Relaxed crystal structures

TaPd12Tl3 (P4/mmm), relaxed in r2SCAN:
{"group": "P4/mmm", "cell": {"a": 3.988, "c": 16.337}, "sites": [["Ta", "1a", 0, 0, 0], ["Pd", "1c", 0.5, 0.5, 0], ["Pd", "1d", 0.5, 0.5, 0.5], ["Pd", "2h", 0.5, 0.5, 0.2421], ["Pd", "4i", 0, 0.5, 0.1142], ["Pd", "4i", 0, 0.5, 0.3726], ["Tl", "1b", 0, 0, 0.5], ["Tl", "2g", 0, 0, 0.2491]]}

Ta4Pd8C (Cmmm), relaxed in r2SCAN:
{"group": "Cmmm", "cell": {"a": 5.909, "b": 7.84, "c": 8.4}, "sites": [["C", "2a", 0, 0, 0], ["Ta", "4i", 0, 0.2619, 0], ["Ta", "4h", 0.25, 0, 0.5], ["Pd", "8n", 0, 0.2504, 0.3358], ["Pd", "8o", 0.26, 0, 0.1722]]}

Ta3Pd4 (P4/mmm), relaxed in r2SCAN:
{"group": "P4/mmm", "cell": {"a": 3.333, "c": 20.311}, "sites": [["Ta", "1a", 0, 0, 0], ["Ta", "2h", 0.5, 0.5, 0.0807], ["Pd", "2g", 0, 0, 0.1494], ["Pd", "2h", 0.5, 0.5, 0.2245], ["Ta", "2g", 0, 0, 0.2913], ["Pd", "2h", 0.5, 0.5, 0.3594], ["Pd", "2g", 0, 0, 0.4325], ["Ta", "1d", 0.5, 0.5, 0.5]]}

Hf5TaPd8 (P4/mmm), relaxed in r2SCAN:
{"group": "P4/mmm", "cell": {"a": 3.394, "c": 21.041}, "sites": [["Ta", "1a", 0, 0, 0], ["Hf", "2h", 0.5, 0.5, 0.0854], ["Pd", "2g", 0, 0, 0.1499], ["Pd", "2h", 0.5, 0.5, 0.2254], ["Hf", "2g", 0, 0, 0.2929], ["Pd", "2h", 0.5, 0.5, 0.3594], ["Pd", "2g", 0, 0, 0.433], ["Hf", "1d", 0.5, 0.5, 0.5]]}

Ti5TaPd8 (P4/mmm), relaxed in r2SCAN:
{"group": "P4/mmm", "cell": {"a": 3.22, "c": 21.01}, "sites": [["Ta", "1a", 0, 0, 0], ["Ti", "2h", 0.5, 0.5, 0.0841], ["Pd", "2g", 0, 0, 0.1459], ["Pd", "2h", 0.5, 0.5, 0.226], ["Ti", "2g", 0, 0, 0.292], ["Pd", "2h", 0.5, 0.5, 0.3568], ["Pd", "2g", 0, 0, 0.4348], ["Ti", "1d", 0.5, 0.5, 0.5]]}

Hf3Ti2TaPd8 (P4/mmm), relaxed in r2SCAN:
{"group": "P4/mmm", "cell": {"a": 3.354, "c": 20.671}, "sites": [["Ta", "1a", 0, 0, 0], ["Ti", "2h", 0.5, 0.5, 0.0782], ["Pd", "2g", 0, 0, 0.1392], ["Pd", "2h", 0.5, 0.5, 0.2165], ["Hf", "2g", 0, 0, 0.2866], ["Pd", "2h", 0.5, 0.5, 0.3548], ["Pd", "2g", 0, 0, 0.4311], ["Hf", "1d", 0.5, 0.5, 0.5]]}

Ti5TaPd8 (Pmmm), relaxed in r2SCAN:
{"group": "Pmmm", "cell": {"a": 3.122, "b": 3.335, "c": 20.882}, "sites": [["Ta", "1a", 0, 0, 0], ["Ti", "2t", 0.5, 0.5, 0.083], ["Pd", "2q", 0, 0, 0.1455], ["Pd", "2t", 0.5, 0.5, 0.2254], ["Ti", "2q", 0, 0, 0.2918], ["Pd", "2t", 0.5, 0.5, 0.3568], ["Pd", "2q", 0, 0, 0.4344], ["Ti", "1h", 0.5, 0.5, 0.5]]}

Hf6Ti4Ta2Pd16C (P4/mmm), no spin, relaxed in r2SCAN:
{"group": "P4/mmm", "cell": {"a": 4.701, "c": 21.254}, "sites": [["C", "1a", 0, 0, 0], ["Ta", "2f", 0, 0.5, 0], ["Ti", "2g", 0, 0, 0.0939], ["Ti", "2h", 0.5, 0.5, 0.0827], ["Pd", "4i", 0, 0.5, 0.1441], ["Pd", "2g", 0, 0, 0.2227], ["Pd", "2h", 0.5, 0.5, 0.221], ["Hf", "4i", 0, 0.5, 0.2898], ["Pd", "2g", 0, 0, 0.3572], ["Pd", "2h", 0.5, 0.5, 0.3567], ["Pd", "4i", 0, 0.5, 0.4325], ["Hf", "1b", 0, 0, 0.5], ["Hf", "1d", 0.5, 0.5, 0.5]]}

Ti6TaPd9 (P2/m), no spin, relaxed in r2SCAN:
{"group": "P2/m", "cell": {"a": 4.609, "b": 23.558, "c": 4.597, "beta": 91.77}, "sites": [["Ta", "2m", 0.2797, 0, 0.2776], ["Ti", "4o", 0.7591, 0.0736, 0.2438], ["Pd", "4o", 0.2615, 0.1277, 0.2549], ["Pd", "4o", 0.7616, 0.1975, 0.2465], ["Ti", "4o", 0.2573, 0.2553, 0.25], ["Pd", "4o", 0.7662, 0.3139, 0.2532], ["Pd", "4o", 0.2664, 0.3817, 0.2464], ["Ti", "4o", 0.7623, 0.4336, 0.2546], ["Pd", "2n", 0.2821, 0.5, 0.2306]]}

Ti6TaPd9 (Fmmm), relaxed in r2SCAN:
{"group": "Fmmm", "cell": {"a": 6.496, "b": 13.03, "c": 47.251}, "sites": [["Ta", "16o", 0.2208, 0.1124, 0], ["Ti", "8i", 0, 0, 0.0433], ["Ti", "8i", 0, 0, 0.4638], ["Ti", "16m", 0, 0.2498, 0.0356], ["Pd", "32p", 0.259, 0.1291, 0.0639], ["Pd", "8i", 0, 0, 0.099], ["Pd", "8i", 0, 0, 0.4012], ["Pd", "16m", 0, 0.2458, 0.0992], ["Ti", "32p", 0.2517, 0.1251, 0.1279], ["Pd", "8i", 0, 0, 0.157], ["Pd", "8i", 0, 0, 0.343], ["Pd", "16m", 0, 0.2496, 0.1571], ["Pd", "32p", 0.2505, 0.1248, 0.191], ["Ti", "8i", 0, 0, 0.2167], ["Ti", "8i", 0, 0, 0.2833], ["Ti", "16m", 0, 0.2499, 0.2167], ["Pd", "16k", 0.25, 0.1253, 0.25]]}

Ti6TaPd9 (P4mm), relaxed in r2SCAN:
{"group": "P4mm", "cell": {"a": 3.265, "c": 23.441}, "sites": [["Ta", "1a", 0, 0, 0], ["Ti", "1b", 0.5, 0.5, 0.0722], ["Pd", "1a", 0, 0, 0.1364], ["Ti", "1b", 0.5, 0.5, 0.2048], ["Pd", "1a", 0, 0, 0.2567], ["Pd", "1b", 0.5, 0.5, 0.3259], ["Ti", "1a", 0, 0, 0.3785], ["Pd", "1b", 0.5, 0.5, 0.4452], ["Ti", "1a", 0, 0, 0.5123], ["Pd", "1b", 0.5, 0.5, 0.5646], ["Pd", "1a", 0, 0, 0.6335], ["Ti", "1b", 0.5, 0.5, 0.6859], ["Pd", "1a", 0, 0, 0.7528], ["Ti", "1b", 0.5, 0.5, 0.8196], ["Pd", "1a", 0, 0, 0.8719], ["Pd", "1b", 0.5, 0.5, 0.941]]}

Ti6TaPd9 (Pmma), relaxed in r2SCAN:
{"group": "Pmma", "cell": {"a": 4.6, "b": 22.603, "c": 4.782}, "sites": [["Ta", "2e", 0.25, 0, 0.7712], ["Pd", "4k", 0.25, 0.061, 0.2878], ["Pd", "4k", 0.25, 0.1277, 0.7903], ["Ti", "4k", 0.25, 0.1831, 0.2771], ["Pd", "4k", 0.25, 0.2499, 0.8102], ["Ti", "4k", 0.25, 0.3132, 0.3029], ["Pd", "4k", 0.25, 0.375, 0.8148], ["Ti", "4k", 0.25, 0.4366, 0.3037], ["Pd", "2f", 0.25, 0.5, 0.8155]]}

Ti6TaPd9 (P4/nmm), relaxed in r2SCAN:
{"group": "P4/nmm", "origin": 1, "cell": {"a": 3.28, "c": 46.362}, "sites": [["Ta", "2c", 0, 0.5, 0.0159], ["Ti", "2c", 0, 0.5, 0.947], ["Pd", "2c", 0, 0.5, 0.0808], ["Pd", "2c", 0, 0.5, 0.884], ["Ti", "2c", 0, 0.5, 0.1422], ["Pd", "2c", 0, 0.5, 0.824], ["Ti", "2c", 0, 0.5, 0.2098], ["Pd", "2c", 0, 0.5, 0.7643], ["Pd", "2c", 0, 0.5, 0.2698], ["Ti", "2c", 0, 0.5, 0.7007], ["Pd", "2c", 0, 0.5, 0.3288], ["Pd", "2c", 0, 0.5, 0.6371], ["Ti", "2c", 0, 0.5, 0.3886], ["Pd", "2c", 0, 0.5, 0.5772], ["Ti", "2c", 0, 0.5, 0.4561], ["Pd", "2c", 0, 0.5, 0.5173]]}
